Relaxed crystal structures

In15RhTe8S16 (Cm), relaxed in HSEsol:
{"group": "Cm", "cell": {"a": 15.078, "b": 15.01, "c": 13.197, "beta": 124.28}, "sites": [["In", "2a", 0, 0, 0], ["In", "2a", 0.2267, 0, 0.9983], ["In", "2a", 0.4983, 0, 0.001], ["In", "4b", 0.0026, 0.2501, 0.5016], ["In", "4b", 0.2297, 0.2536, 0.5011], ["In", "4b", 0.2414, 0.114, 0.7493], ["In", "4b", 0.2412, 0.137, 0.2509], ["In", "4b", 0.2409, 0.3863, 0.7569], ["In", "4b", 0.2473, 0.367, 0.2548], ["Rh", "2a", 0.7279, 0, 0.0069], ["Te", "2a", 0.3211, 0, 0.4122], ["Te", "2a", 0.4423, 0, 0.1628], ["Te", "2a", 0.8273, 0, 0.4218], ["Te", "2a", 0.9328, 0, 0.1527], ["Te", "4b", 0.3232, 0.2474, 0.9152], ["Te", "4b", 0.4456, 0.2525, 0.6628], ["S", "2a", 0.1328, 0, 0.7746], ["S", "2a", 0.3756, 0, 0.7765], ["S", "2a", 0.6414, 0, 0.7933], ["S", "2a", 0.8728, 0, 0.7763], ["S", "4b", 0.1271, 0.1212, 0.0266], ["S", "4b", 0.129, 0.3718, 0.5312], ["S", "4b", 0.1298, 0.1304, 0.5253], ["S", "4b", 0.1354, 0.2537, 0.2765], ["S", "4b", 0.1384, 0.3906, 0.0301], ["S", "4b", 0.3761, 0.2499, 0.2768]]}

In15RhTe8S16 (Cm), no spin, relaxed in HSEsol:
{"group": "Cm", "cell": {"a": 15.373, "b": 14.994, "c": 13.077, "beta": 124.97}, "sites": [["In", "2a", 0.012, 0, -0.016], ["In", "2a", 0.2412, 0, 1.0058], ["In", "2a", 0.5, 0, 0], ["In", "4b", 0.0021, 0.2502, 0.5069], ["In", "4b", 0.2242, 0.2569, 0.4993], ["In", "4b", 0.2469, 0.1143, 0.7503], ["In", "4b", 0.2402, 0.1368, 0.252], ["In", "4b", 0.2552, 0.3863, 0.7676], ["In", "4b", 0.2453, 0.3656, 0.2507], ["Rh", "2a", 0.7458, 0, 0.033], ["Te", "2a", 0.3165, 0, 0.4165], ["Te", "2a", 0.4534, 0, 0.1707], ["Te", "2a", 0.8284, 0, 0.4195], ["Te", "2a", 0.941, 0, 0.1309], ["Te", "4b", 0.3382, 0.245, 0.9237], ["Te", "4b", 0.4392, 0.2537, 0.6628], ["S", "2a", 0.142, 0, 0.7778], ["S", "2a", 0.3752, 0, 0.7711], ["S", "2a", 0.6712, 0, 0.8263], ["S", "2a", 0.8731, 0, 0.76], ["S", "4b", 0.1382, 0.1223, 0.0236], ["S", "4b", 0.1273, 0.3725, 0.538], ["S", "4b", 0.1268, 0.1327, 0.5233], ["S", "4b", 0.1333, 0.2545, 0.2713], ["S", "4b", 0.1364, 0.3935, 0.0237], ["S", "4b", 0.3739, 0.2484, 0.2782]]}

CuIn15Te8S16 (Cm), relaxed in HSEsol:
{"group": "Cm", "cell": {"a": 15.134, "b": 15.01, "c": 13.297, "beta": 124.67}, "sites": [["Cu", "2a", 0, 0, 0], ["In", "2a", 0.2064, 0, 0.9897], ["In", "2a", 0.4764, 0, 0.9908], ["In", "2a", 0.7074, 0, 0.0045], ["In", "4b", 0.2066, 0.2504, 0.49], ["In", "4b", 0.4631, 0.3861, 0.2393], ["In", "4b", 0.4646, 0.114, 0.2412], ["In", "4b", 0.467, 0.1371, 0.7415], ["In", "4b", 0.4673, 0.3666, 0.7406], ["In", "4b", 0.4805, 0.251, 0.4925], ["Te", "2a", 0.2614, 0, 0.8278], ["Te", "2a", 0.3888, 0, 0.581], ["Te", "2a", 0.8007, 0, 0.8781], ["Te", "2a", 0.8872, 0, 0.5745], ["Te", "4b", 0.264, 0.2491, 0.3308], ["Te", "4b", 0.3806, 0.2492, 0.0785], ["S", "2a", 0.056, 0, 0.1955], ["S", "2a", 0.3316, 0, 0.2142], ["S", "2a", 0.5716, 0, 0.2139], ["S", "2a", 0.8341, 0, 0.227], ["S", "4b", 0.0753, 0.1151, 0.9622], ["S", "4b", 0.0748, 0.2494, 0.7159], ["S", "4b", 0.0785, 0.3788, 0.9657], ["S", "4b", 0.0803, 0.1293, 0.4635], ["S", "4b", 0.0796, 0.3706, 0.4648], ["S", "4b", 0.334, 0.2515, 0.7139]]}

MnIn15Te8S16 (Cm), relaxed in HSEsol:
{"group": "Cm", "cell": {"a": 15.049, "b": 15.029, "c": 13.275, "beta": 124.33}, "sites": [["Mn", "2a", 0, 0, 0], ["In", "2a", 0.2174, 0, 0.9997], ["In", "2a", 0.4882, 0, 0.9969], ["In", "2a", 0.7192, 0, 0.0062], ["In", "4b", 0.2202, 0.2519, 0.498], ["In", "4b", 0.4772, 0.136, 0.7466], ["In", "4b", 0.4791, 0.1138, 0.2478], ["In", "4b", 0.4852, 0.3647, 0.7508], ["In", "4b", 0.486, 0.3873, 0.2477], ["In", "4b", 0.4921, 0.2504, 0.4975], ["Te", "2a", 0.2723, 0, 0.8366], ["Te", "2a", 0.3907, 0, 0.5855], ["Te", "2a", 0.7848, 0, 0.8496], ["Te", "2a", 0.9082, 0, 0.5878], ["Te", "4b", 0.2759, 0.2516, 0.3367], ["Te", "4b", 0.4007, 0.2502, 0.0872], ["S", "2a", 0.0885, 0, 0.2166], ["S", "2a", 0.346, 0, 0.2226], ["S", "2a", 0.5864, 0, 0.22], ["S", "2a", 0.8512, 0, 0.2265], ["S", "4b", 0.0881, 0.2531, 0.7211], ["S", "4b", 0.0898, 0.1195, 0.9722], ["S", "4b", 0.0905, 0.3792, 0.9705], ["S", "4b", 0.0917, 0.3716, 0.4709], ["S", "4b", 0.0941, 0.1304, 0.4714], ["S", "4b", 0.3469, 0.2533, 0.7214]]}

MnIn15Te8S16 (Cm), relaxed in PBEsol:
{"group": "Cm", "cell": {"a": 15.027, "b": 15.002, "c": 13.163, "beta": 124.11}, "sites": [["Mn", "2a", 0, 0, 0], ["In", "2a", 0.2235, 0, 0.0056], ["In", "2a", 0.4944, 0, 0.0039], ["In", "2a", 0.724, 0, 0.0049], ["In", "4b", 0.2213, 0.2509, 0.502], ["In", "4b", 0.478, 0.3665, 0.7512], ["In", "4b", 0.4813, 0.1143, 0.254], ["In", "4b", 0.481, 0.1361, 0.7512], ["In", "4b", 0.4838, 0.3867, 0.2463], ["In", "4b", 0.4932, 0.2541, 0.5017], ["Te", "2a", 0.2767, 0, 0.8387], ["Te", "2a", 0.3937, 0, 0.5861], ["Te", "2a", 0.795, 0, 0.8537], ["Te", "2a", 0.8982, 0, 0.582], ["Te", "4b", 0.276, 0.2548, 0.3367], ["Te", "4b", 0.3989, 0.2477, 0.085], ["S", "2a", 0.087, 0, 0.2121], ["S", "2a", 0.3471, 0, 0.2312], ["S", "2a", 0.5922, 0, 0.2296], ["S", "2a", 0.8509, 0, 0.2305], ["S", "4b", 0.0872, 0.1146, 0.9774], ["S", "4b", 0.0905, 0.2476, 0.7281], ["S", "4b", 0.0938, 0.3717, 0.4798], ["S", "4b", 0.0962, 0.1264, 0.4739], ["S", "4b", 0.0961, 0.3775, 0.9775], ["S", "4b", 0.3463, 0.2502, 0.7287]]}

In15BTe8S16 (Cm), relaxed in HSEsol:
{"group": "Cm", "cell": {"a": 14.81, "b": 14.992, "c": 12.852, "beta": 122.81}, "sites": [["In", "2a", 0, 0, 0], ["In", "2a", 0.231, 0, 0.9939], ["In", "2a", 0.5099, 0, 0.9884], ["In", "4b", 0.0071, 0.2502, 0.5023], ["In", "4b", 0.2335, 0.2659, 0.4975], ["In", "4b", 0.2443, 0.1384, 0.2506], ["In", "4b", 0.2499, 0.1144, 0.7435], ["In", "4b", 0.2496, 0.385, 0.766], ["In", "4b", 0.2654, 0.3691, 0.246], ["B", "2a", 0.7187, 0, 0.9916], ["Te", "2a", 0.3147, 0, 0.4114], ["Te", "2a", 0.4483, 0, 0.1517], ["Te", "2a", 0.8407, 0, 0.4183], ["Te", "2a", 0.9019, 0, 0.1277], ["Te", "4b", 0.3327, 0.2431, 0.919], ["Te", "4b", 0.4475, 0.2619, 0.6663], ["S", "2a", 0.1385, 0, 0.7681], ["S", "2a", 0.3829, 0, 0.7633], ["S", "2a", 0.6545, 0, 0.8163], ["S", "2a", 0.8767, 0, 0.7734], ["S", "4b", 0.1292, 0.1203, 0.025], ["S", "4b", 0.1305, 0.3777, 0.5382], ["S", "4b", 0.1372, 0.1352, 0.5185], ["S", "4b", 0.1439, 0.2649, 0.2716], ["S", "4b", 0.1573, 0.3951, 0.0193], ["S", "4b", 0.3876, 0.2429, 0.2748]]}

NiIn15Te8S16 (Cm), relaxed in HSEsol:
{"group": "Cm", "cell": {"a": 14.941, "b": 15.083, "c": 13.185, "beta": 123.75}, "sites": [["Ni", "2a", 0, 0, 0], ["In", "2a", 0.2125, 0, 0.003], ["In", "2a", 0.4878, 0, 0.999], ["In", "2a", 0.7184, 0, 0.0005], ["In", "4b", 0.2169, 0.2505, 0.4949], ["In", "4b", 0.4717, 0.3659, 0.7496], ["In", "4b", 0.4741, 0.1138, 0.2496], ["In", "4b", 0.4761, 0.3856, 0.2393], ["In", "4b", 0.4786, 0.1373, 0.7467], ["In", "4b", 0.4905, 0.2567, 0.4983], ["Te", "2a", 0.2713, 0, 0.8421], ["Te", "2a", 0.4072, 0, 0.5883], ["Te", "2a", 0.7979, 0, 0.8582], ["Te", "2a", 0.893, 0, 0.5859], ["Te", "4b", 0.2752, 0.2557, 0.3347], ["Te", "4b", 0.3935, 0.2466, 0.0842], ["S", "2a", 0.0735, 0, 0.1983], ["S", "2a", 0.3405, 0, 0.2257], ["S", "2a", 0.5822, 0, 0.2219], ["S", "2a", 0.8452, 0, 0.2229], ["S", "4b", 0.0782, 0.1158, 0.9723], ["S", "4b", 0.0834, 0.2445, 0.7214], ["S", "4b", 0.0879, 0.3682, 0.4723], ["S", "4b", 0.0891, 0.38, 0.9697], ["S", "4b", 0.0911, 0.1271, 0.4637], ["S", "4b", 0.3402, 0.2474, 0.7188]]}

In15AlTe8S16 (Cm), relaxed in HSEsol:
{"group": "Cm", "cell": {"a": 14.944, "b": 15.047, "c": 13.131, "beta": 123.82}, "sites": [["In", "2a", 0, 0, 0], ["In", "2a", 0.2298, 0, 0.9978], ["In", "2a", 0.5045, 0, 0.9949], ["In", "4b", 0.0036, 0.2502, 0.5007], ["In", "4b", 0.2311, 0.2557, 0.4992], ["In", "4b", 0.2419, 0.1363, 0.2508], ["In", "4b", 0.2438, 0.1141, 0.7474], ["In", "4b", 0.2443, 0.3857, 0.756], ["In", "4b", 0.2494, 0.3651, 0.2473], ["Al", "2a", 0.7218, 0, 0.9955], ["Te", "2a", 0.3203, 0, 0.4124], ["Te", "2a", 0.4471, 0, 0.1571], ["Te", "2a", 0.828, 0, 0.4111], ["Te", "2a", 0.9281, 0, 0.1487], ["Te", "4b", 0.3249, 0.2473, 0.9139], ["Te", "4b", 0.4468, 0.2546, 0.6632], ["S", "2a", 0.1352, 0, 0.7738], ["S", "2a", 0.3775, 0, 0.7713], ["S", "2a", 0.6408, 0, 0.7908], ["S", "2a", 0.8756, 0, 0.7754], ["S", "4b", 0.1288, 0.1202, 0.0268], ["S", "4b", 0.1298, 0.3733, 0.531], ["S", "4b", 0.1318, 0.1314, 0.5237], ["S", "4b", 0.137, 0.2554, 0.2751], ["S", "4b", 0.1384, 0.3834, 0.0227], ["S", "4b", 0.3796, 0.2467, 0.2759]]}

In15GaTe8S16 (Cm), relaxed in HSEsol:
{"group": "Cm", "cell": {"a": 14.957, "b": 15.047, "c": 13.147, "beta": 123.87}, "sites": [["In", "2a", 0, 0, 0], ["In", "2a", 0.229, 0, 0.9974], ["In", "2a", 0.5042, 0, 0.9954], ["In", "4b", 0.0031, 0.2501, 0.5003], ["In", "4b", 0.2305, 0.2555, 0.499], ["In", "4b", 0.2415, 0.1365, 0.2504], ["In", "4b", 0.243, 0.114, 0.7474], ["In", "4b", 0.243, 0.3858, 0.7552], ["In", "4b", 0.2481, 0.365, 0.247], ["Ga", "2a", 0.7243, 0, 0.9962], ["Te", "2a", 0.3182, 0, 0.4115], ["Te", "2a", 0.4461, 0, 0.1567], ["Te", "2a", 0.8273, 0, 0.4105], ["Te", "2a", 0.9288, 0, 0.1495], ["Te", "4b", 0.3239, 0.2475, 0.9131], ["Te", "4b", 0.4463, 0.2542, 0.6626], ["S", "2a", 0.1342, 0, 0.7736], ["S", "2a", 0.3769, 0, 0.7718], ["S", "2a", 0.6391, 0, 0.7892], ["S", "2a", 0.875, 0, 0.7758], ["S", "4b", 0.1283, 0.1203, 0.0265], ["S", "4b", 0.1292, 0.3733, 0.5304], ["S", "4b", 0.1313, 0.1312, 0.5237], ["S", "4b", 0.1364, 0.2549, 0.2751], ["S", "4b", 0.1373, 0.3832, 0.0228], ["S", "4b", 0.3789, 0.247, 0.2757]]}

In15MoTe8S16 (Cm), relaxed in HSEsol:
{"group": "Cm", "cell": {"a": 14.914, "b": 15.039, "c": 13.189, "beta": 123.38}, "sites": [["In", "2a", 0, 0, 0], ["In", "2a", 0.2295, 0, 0.9938], ["In", "2a", 0.5051, 0, 0.9854], ["In", "4b", 0.0012, 0.2497, 0.4954], ["In", "4b", 0.2291, 0.2561, 0.4946], ["In", "4b", 0.2373, 0.3864, 0.75], ["In", "4b", 0.2412, 0.1356, 0.2477], ["In", "4b", 0.2421, 0.114, 0.7428], ["In", "4b", 0.2466, 0.3648, 0.2421], ["Mo", "2a", 0.7425, 0, 0.0039], ["Te", "2a", 0.3249, 0, 0.4086], ["Te", "2a", 0.4462, 0, 0.1468], ["Te", "2a", 0.8223, 0, 0.404], ["Te", "2a", 0.9529, 0, 0.1721], ["Te", "4b", 0.3218, 0.2478, 0.9067], ["Te", "4b", 0.4436, 0.2558, 0.6565], ["S", "2a", 0.1345, 0, 0.7714], ["S", "2a", 0.3756, 0, 0.7646], ["S", "2a", 0.6332, 0, 0.7865], ["S", "2a", 0.8732, 0, 0.7774], ["S", "4b", 0.1276, 0.3735, 0.5271], ["S", "4b", 0.1293, 0.1199, 0.0254], ["S", "4b", 0.1312, 0.1314, 0.521], ["S", "4b", 0.1358, 0.2543, 0.2722], ["S", "4b", 0.1424, 0.3844, 0.0188], ["S", "4b", 0.3785, 0.2471, 0.2728]]}
